Relaxed structures: In0.3125Al0.6875P/Al0.8125Ga0.1875As0.25P0.75 on Al0.75Ga0.25As(110)

Each layer is strained to the substrate's lattice, and an alloy is one quasirandom cell.

Bulk In0.3125Al0.6875P, strained in its (110) plane (11 Al, 5 In and 16 P atoms), relaxed in r2SCAN+rVV10:
32
Lattice="8.0073 0 0 0 11.324 0 0 0 7.8424" pbc="T T T"
P 1.999 9.824 0.885
P 5.991 4.26 0.969
Al 4.031 5.652 0.976
Al 7.975 5.656 0.976
P 6.004 9.713 0.99
In 4.037 11.313 0.988
In 7.971 11.312 0.991
P 2.01 4.369 1.074
P 0.004 1.608 2.943
P 4.115 6.971 2.942
P 4.004 1.517 3.037
Al 2.018 2.91 2.956
Al 5.992 2.898 2.956
P 7.897 6.994 2.952
In 2.017 8.401 2.962
Al 5.99 8.406 2.958
P 2.004 4.39 4.807
P 6.003 4.281 4.915
Al 4.033 5.653 4.905
Al 7.977 5.655 4.904
P 5.904 9.806 4.889
Al 4.036 11.321 4.897
In 7.976 11.309 4.893
P 2.103 9.918 4.996
P 4.118 1.444 6.766
In 2.024 2.895 6.849
Al 5.989 2.895 6.849
P 0 7.06 6.847
Al 2.017 8.419 6.841
Al 5.989 8.407 6.843
P 7.9 1.536 6.864
P 4.002 7.038 6.859

Bulk Al0.8125Ga0.1875As0.25P0.75, strained in its (110) plane (13 Al, 4 As, 3 Ga and 12 P atoms), relaxed in r2SCAN+rVV10:
32
Lattice="8.0073 0 0 0 11.324 0 0 0 7.6794" pbc="T T T"
P 2.008 4.273 0.941
P 5.998 4.278 0.938
Al 8.004 5.615 0.912
Al 4.008 5.652 0.949
P 2.01 9.905 0.936
P 5.998 9.913 0.939
Al 0.001 11.272 0.918
Al 4.003 11.281 0.91
Ga 2.047 8.473 2.839
As 4.008 1.442 2.871
As 8.002 1.442 2.871
Al 2.001 2.885 2.881
Al 6.005 2.896 2.873
P 4.013 7.078 2.873
As 8.001 7.081 2.875
Al 5.963 8.512 2.877
P 2.008 4.273 4.82
P 5.998 4.275 4.822
Al 0.003 5.623 4.849
Al 4.001 5.659 4.811
As 2.008 9.917 4.818
P 5.998 9.911 4.821
Al 4.047 11.321 4.849
Al 7.962 11.312 4.841
P 4.013 1.44 6.729
P 7.999 1.437 6.729
Ga 2.009 2.808 6.72
Al 5.999 2.818 6.728
P 4.011 7.081 6.725
P 7.999 7.08 6.726
Al 6.003 8.459 6.723
Ga 2.003 8.42 6.755

A superlattice of the two layers (48 Al, 8 As, 6 Ga, 10 In and 56 P atoms), relaxed in r2SCAN:
128
Lattice="8.0073 0 0 0 11.324 0 0 0 31.0435" pbc="T T T"
P 1.999 9.822 0.921
In 4.021 0.008 0.999
In 7.987 0.014 0.95
P 2.007 4.249 0.974
P 6 4.22 0.99
Al 4.021 5.59 0.969
Al 7.989 5.595 1.009
P 6.006 9.746 1.019
P 0.002 1.583 2.943
Al 2.018 2.88 2.935
P 4.109 6.928 2.931
Al 5.991 2.87 2.977
P 7.902 6.961 2.963
In 2.018 8.374 2.979
Al 5.987 8.378 2.953
P 4.003 1.496 3.069
P 2.003 4.366 4.788
P 6.004 4.257 4.929
Al 4.032 5.628 4.906
Al 7.977 5.631 4.915
P 5.901 9.767 4.893
Al 4.037 11.288 4.914
In 7.973 11.273 4.89
P 2.104 9.888 5.014
P 4.12 1.414 6.781
In 2.023 2.864 6.837
Al 5.988 8.375 6.849
P 7.898 1.501 6.867
Al 5.99 2.866 6.858
P 0.001 7.033 6.856
P 4.001 7.009 6.865
Al 2.018 8.391 6.857
P 1.999 9.794 8.745
P 5.992 4.233 8.817
Al 4.03 5.62 8.822
Al 7.976 5.625 8.818
P 6.003 9.684 8.835
P 2.01 4.338 8.912
In 4.035 11.287 8.85
In 7.971 11.288 8.852
P 0.003 1.592 10.806
Al 2.017 2.895 10.807
Al 5.992 2.882 10.81
P 4.116 6.928 10.796
P 7.896 6.953 10.792
In 2.016 8.363 10.818
Al 5.99 8.369 10.796
P 4.004 1.506 10.891
P 2.003 4.345 12.685
Al 7.977 5.627 12.75
P 5.904 9.799 12.699
Al 4.037 11.305 12.74
P 6.007 4.229 12.79
Al 4.036 5.62 12.769
P 2.103 9.913 12.827
In 7.973 11.301 12.763
P 0.003 7.103 14.639
P 4.117 1.341 14.681
In 2.028 2.819 14.721
Al 5.99 2.825 14.727
P 4.003 7.072 14.682
Al 5.988 8.447 14.672
Al 2.022 8.459 14.696
P 7.906 1.427 14.825
P 5.992 4.316 16.598
Al 4.018 5.709 16.639
Al 7.993 5.678 16.563
P 2.01 9.911 16.589
P 5.999 9.879 16.602
Al 4.022 11.26 16.58
Al 7.991 11.252 16.636
P 2.012 4.394 16.721
As 4.01 1.465 18.518
Al 6.007 2.926 18.535
As 7.992 7.112 18.548
Ga 2.045 8.497 18.511
As 8.002 1.465 18.556
Al 2.002 2.917 18.58
P 4.021 7.117 18.566
Al 5.965 8.535 18.569
Al 4.047 0.032 20.513
Al 7.962 0.022 20.527
P 2.01 4.296 20.517
P 5.997 4.298 20.491
Al 0.002 5.644 20.52
Al 4.002 5.682 20.49
As 2.008 9.949 20.488
P 5.998 9.947 20.503
P 4.012 1.47 22.4
P 7.998 1.469 22.409
Ga 2.008 2.84 22.414
Al 5.999 2.849 22.401
P 4.013 7.105 22.403
P 7.997 7.103 22.401
Ga 2.003 8.448 22.425
Al 6.002 8.487 22.402
P 2.009 4.303 24.31
P 5.997 4.305 24.295
Al 8.003 5.647 24.279
Al 4.008 5.683 24.312
P 2.009 9.935 24.286
P 5.998 9.938 24.3
Al -0.001 11.298 24.265
Al 4.004 11.307 24.258
As 4.008 1.455 26.224
As 8.001 1.458 26.214
Al 2.002 2.904 26.238
Al 6.004 2.916 26.227
P 4.012 7.12 26.23
As 7.999 7.121 26.243
Ga 2.045 8.512 26.197
Al 5.962 8.548 26.248
Al 4.047 0.016 28.212
Al 7.962 0.005 28.184
P 2.01 4.321 28.153
P 5.995 4.328 28.153
Al 0.002 5.652 28.21
Al 4 5.693 28.155
As 2.008 9.927 28.199
P 5.998 9.921 28.219
P 4.017 1.545 30.018
P 7.992 1.55 29.975
Ga 2.005 2.879 30.05
Al 6.002 2.89 30.054
P 4.014 7.045 30.111
P 7.996 7.037 30.141
Ga 2.001 8.38 30.109
Al 6.005 8.421 30.103
